Relaxed structures: P63mc BeO(0001)A on P63/mmc MoS2(0001)

4 cells of BeO(0001)A on 3 of MoS2(0001), with [2-1-10] along [1-100]; the film is strained by +2.3% and +2.3% in the plane and −0.7% along its normal. The learned potential PET-MAD placed the film on the substrate, for up to three pairs of terminations. DFT then relaxed up to 6 Å on each side of the interface, with the rest of the substrate held and the rest of the film rigid, and the same atoms of each slab alone.

The strained slab of P63mc BeO(0001)A alone (36 Be and 36 O atoms), relaxed in r2SCAN+rVV10:
72
Lattice="0 5.4989 0 -4.7622 -2.7494 0 0 0 32" pbc="T T F"
Be -3.774 -1.248 6.962
Be -1.318 0.169 6.962
Be -3.774 1.587 6.962
O -2.955 0.169 7.106
O -0.532 1.471 7.138
O -3.04 2.919 7.138
O -0.532 4.367 7.138
Be -0.595 1.58 8.727
Be -2.914 2.919 8.728
Be -0.595 4.258 8.728
Be -2.955 0.169 8.836
O -3.743 -1.194 9.295
O -1.381 0.17 9.295
O -3.742 1.533 9.295
O -1.368 2.919 9.305
Be -3.749 -1.205 10.934
Be -1.368 0.169 10.934
Be -3.749 1.544 10.934
Be -1.368 2.919 10.934
O -2.956 0.169 11.453
O -0.575 1.544 11.453
O -2.956 2.918 11.453
O -0.575 4.293 11.453
Be -2.956 0.171 13.104
Be -0.575 1.546 13.104
Be -2.956 2.921 13.104
Be -0.575 4.295 13.104
O -3.749 -1.203 13.621
O -1.368 0.172 13.621
O -3.749 1.546 13.621
O -1.368 2.921 13.621
Be -3.749 -1.205 15.271
Be -1.368 0.169 15.271
Be -3.749 1.544 15.271
Be -1.368 2.919 15.271
O -2.956 0.169 15.79
O -0.575 1.544 15.79
O -2.956 2.918 15.79
O -0.575 4.293 15.79
Be -2.956 0.171 17.441
Be -0.575 1.546 17.441
Be -2.956 2.921 17.441
Be -0.575 4.295 17.441
O -3.749 -1.203 17.959
O -1.368 0.172 17.959
O -3.749 1.546 17.959
O -1.368 2.921 17.959
Be -3.749 -1.205 19.609
Be -1.368 0.169 19.609
Be -3.749 1.544 19.609
Be -1.368 2.919 19.609
O -2.956 0.169 20.128
O -0.575 1.544 20.128
O -2.956 2.918 20.128
O -0.575 4.293 20.128
Be -2.956 0.17 21.743
Be -0.577 1.548 21.777
Be -2.952 2.92 21.777
Be -0.577 4.291 21.777
O -3.75 -1.205 22.26
O -1.368 0.17 22.26
O -3.749 1.546 22.259
O -1.368 2.92 22.389
Be -3.69 -1.102 23.873
Be -1.487 0.171 23.873
Be -3.69 1.443 23.872
Be -1.368 2.92 24.113
O -2.956 0.17 24.346
O -0.521 1.452 24.505
O -3.063 2.92 24.505
O -0.522 4.388 24.506
Be -4.543 -2.58 25.039

The interface (36 Be, 12 Mo, 36 O and 24 S atoms), relaxed in r2SCAN+rVV10:
108
Lattice="0 5.4989 0 -4.7622 -2.7494 0 0 0 56" pbc="T T F"
S -3.176 -1.832 7.034
S -1.589 0.918 7.034
S -0.001 3.667 7.034
Mo -1.59 -0.916 8.589
Mo -3.177 1.833 8.589
Mo -0.002 1.833 8.589
S -3.177 -1.831 10.145
S -1.589 0.918 10.145
S -0.002 3.668 10.145
S -1.587 -0.916 13.195
S -3.175 1.833 13.195
S 0 1.833 13.195
Mo -3.175 -1.833 14.75
Mo -1.587 0.916 14.75
Mo 0 3.666 14.75
S -1.587 -0.916 16.306
S -3.175 1.833 16.306
S 0 1.833 16.306
S -3.175 -1.833 19.396
S -1.587 0.916 19.396
S 0 3.666 19.396
Mo -1.587 -0.916 20.952
Mo -3.175 1.833 20.952
Mo 0 1.833 20.952
S -3.175 -1.833 22.507
S -1.587 0.916 22.507
S 0 3.666 22.507
S -3.254 1.753 25.526
S -1.669 4.522 25.504
S -0.048 1.731 25.78
Mo -1.849 0.721 27.177
Mo -2.987 3.454 27.166
Mo -0.106 3.804 27.159
S -0.031 1.749 28.263
S -3.303 1.658 28.9
S -1.596 4.556 28.923
O -4.75 -0.951 29.883
Be -3.798 -1.76 31.115
Be -3.632 0.961 31.106
Be -1.141 2.208 31.132
Be -1.323 -0.544 31.184
O -2.899 -0.458 31.642
O -2.833 2.331 31.589
O -0.461 3.638 31.645
O -0.552 0.79 31.784
Be -2.89 -0.481 33.311
Be -2.864 2.287 33.274
Be -0.487 3.633 33.314
Be -0.516 0.855 33.37
O -3.672 -1.861 33.834
O -3.665 0.901 33.818
O -1.29 2.263 33.834
O -1.308 -0.515 33.855
Be -3.674 -1.865 35.481
Be -1.293 -0.49 35.481
Be -3.674 0.885 35.481
Be -1.293 2.259 35.481
O -2.881 -0.491 36
O -0.5 0.884 36
O -2.881 2.259 36
O -0.5 3.634 36
Be -2.881 -0.488 37.651
Be -0.5 0.886 37.651
Be -2.881 2.261 37.651
Be -0.5 3.636 37.651
O -3.674 -1.863 38.168
O -1.293 -0.488 38.168
O -3.674 0.887 38.168
O -1.293 2.261 38.168
Be -3.674 -1.865 39.818
Be -1.293 -0.49 39.818
Be -3.674 0.885 39.818
Be -1.293 2.259 39.818
O -2.881 -0.491 40.337
O -0.5 0.884 40.337
O -2.881 2.259 40.337
O -0.5 3.634 40.337
Be -2.881 -0.488 41.988
Be -0.5 0.886 41.988
Be -2.881 2.261 41.988
Be -0.5 3.636 41.988
O -3.674 -1.863 42.505
O -1.293 -0.488 42.505
O -3.674 0.887 42.505
O -1.293 2.261 42.505
Be -3.674 -1.865 44.156
Be -1.293 -0.49 44.156
Be -3.674 0.885 44.156
Be -1.293 2.259 44.156
O -2.881 -0.491 44.675
O -0.5 0.884 44.675
O -2.881 2.259 44.675
O -0.5 3.634 44.675
Be -2.845 -0.489 46.309
Be -0.519 0.853 46.309
Be -2.881 2.26 46.312
Be -0.519 3.666 46.309
O -1.294 -0.49 46.801
O -3.665 -1.882 46.851
O -3.665 0.903 46.852
O -1.314 2.26 46.851
Be -3.824 -1.605 48.423
Be -3.823 0.629 48.425
Be -0.993 2.26 48.423
Be -1.294 -0.489 48.534
O -2.884 -0.488 48.92
O -0.497 0.888 48.92
O -0.498 3.631 48.921

The strained slab of P63mc BeO(0001)A alone (36 Be and 36 O atoms), relaxed in r2SCAN+rVV10:
72
Lattice="0 5.4989 0 -4.7622 -2.7494 0 0 0 32" pbc="T T F"
O -4.516 -0.542 6.559
Be -3.852 -1.692 7.521
Be -3.852 0.609 7.521
Be -1.083 2.207 7.521
O -2.929 2.207 7.875
Be -1.341 -0.542 8.13
O -2.875 -0.542 8.268
O -0.575 0.786 8.268
O -0.575 3.628 8.268
Be -2.929 2.207 9.638
Be -2.952 -0.542 9.874
Be -0.536 0.853 9.875
Be -0.536 3.562 9.875
O -3.716 -1.929 10.343
O -3.716 0.845 10.343
O -1.355 2.208 10.343
O -1.341 -0.542 10.38
Be -3.722 -1.916 11.99
Be -1.341 -0.542 11.99
Be -3.722 0.833 11.99
Be -1.341 2.208 11.99
O -2.929 -0.542 12.508
O -0.548 0.833 12.508
O -2.929 2.207 12.508
O -0.548 3.582 12.508
Be -2.929 -0.54 14.159
Be -0.548 0.835 14.159
Be -2.929 2.21 14.159
Be -0.548 3.584 14.159
O -3.722 -1.914 14.677
O -1.341 -0.539 14.677
O -3.722 0.835 14.677
O -1.341 2.21 14.677
Be -3.722 -1.916 16.327
Be -1.341 -0.542 16.327
Be -3.722 0.833 16.327
Be -1.341 2.208 16.327
O -2.929 -0.542 16.846
O -0.548 0.833 16.846
O -2.929 2.207 16.846
O -0.548 3.582 16.846
Be -2.929 -0.54 18.497
Be -0.548 0.835 18.497
Be -2.929 2.21 18.497
Be -0.548 3.584 18.497
O -3.722 -1.914 19.014
O -1.341 -0.539 19.014
O -3.722 0.835 19.014
O -1.341 2.21 19.014
Be -3.722 -1.916 20.665
Be -1.341 -0.542 20.665
Be -3.722 0.833 20.665
Be -1.341 2.208 20.665
O -2.929 -0.542 21.184
O -0.548 0.833 21.184
O -2.929 2.207 21.184
O -0.548 3.582 21.184
Be -2.893 -0.541 22.818
Be -0.567 0.801 22.818
Be -2.929 2.208 22.821
Be -0.567 3.615 22.818
O -1.342 -0.541 23.31
O -3.712 -1.933 23.36
O -3.713 0.851 23.361
O -1.361 2.208 23.36
Be -3.871 -1.656 24.932
Be -3.871 0.578 24.934
Be -1.04 2.208 24.932
Be -1.342 -0.541 25.043
O -2.932 -0.54 25.429
O -0.545 0.837 25.429
O -0.545 3.58 25.43
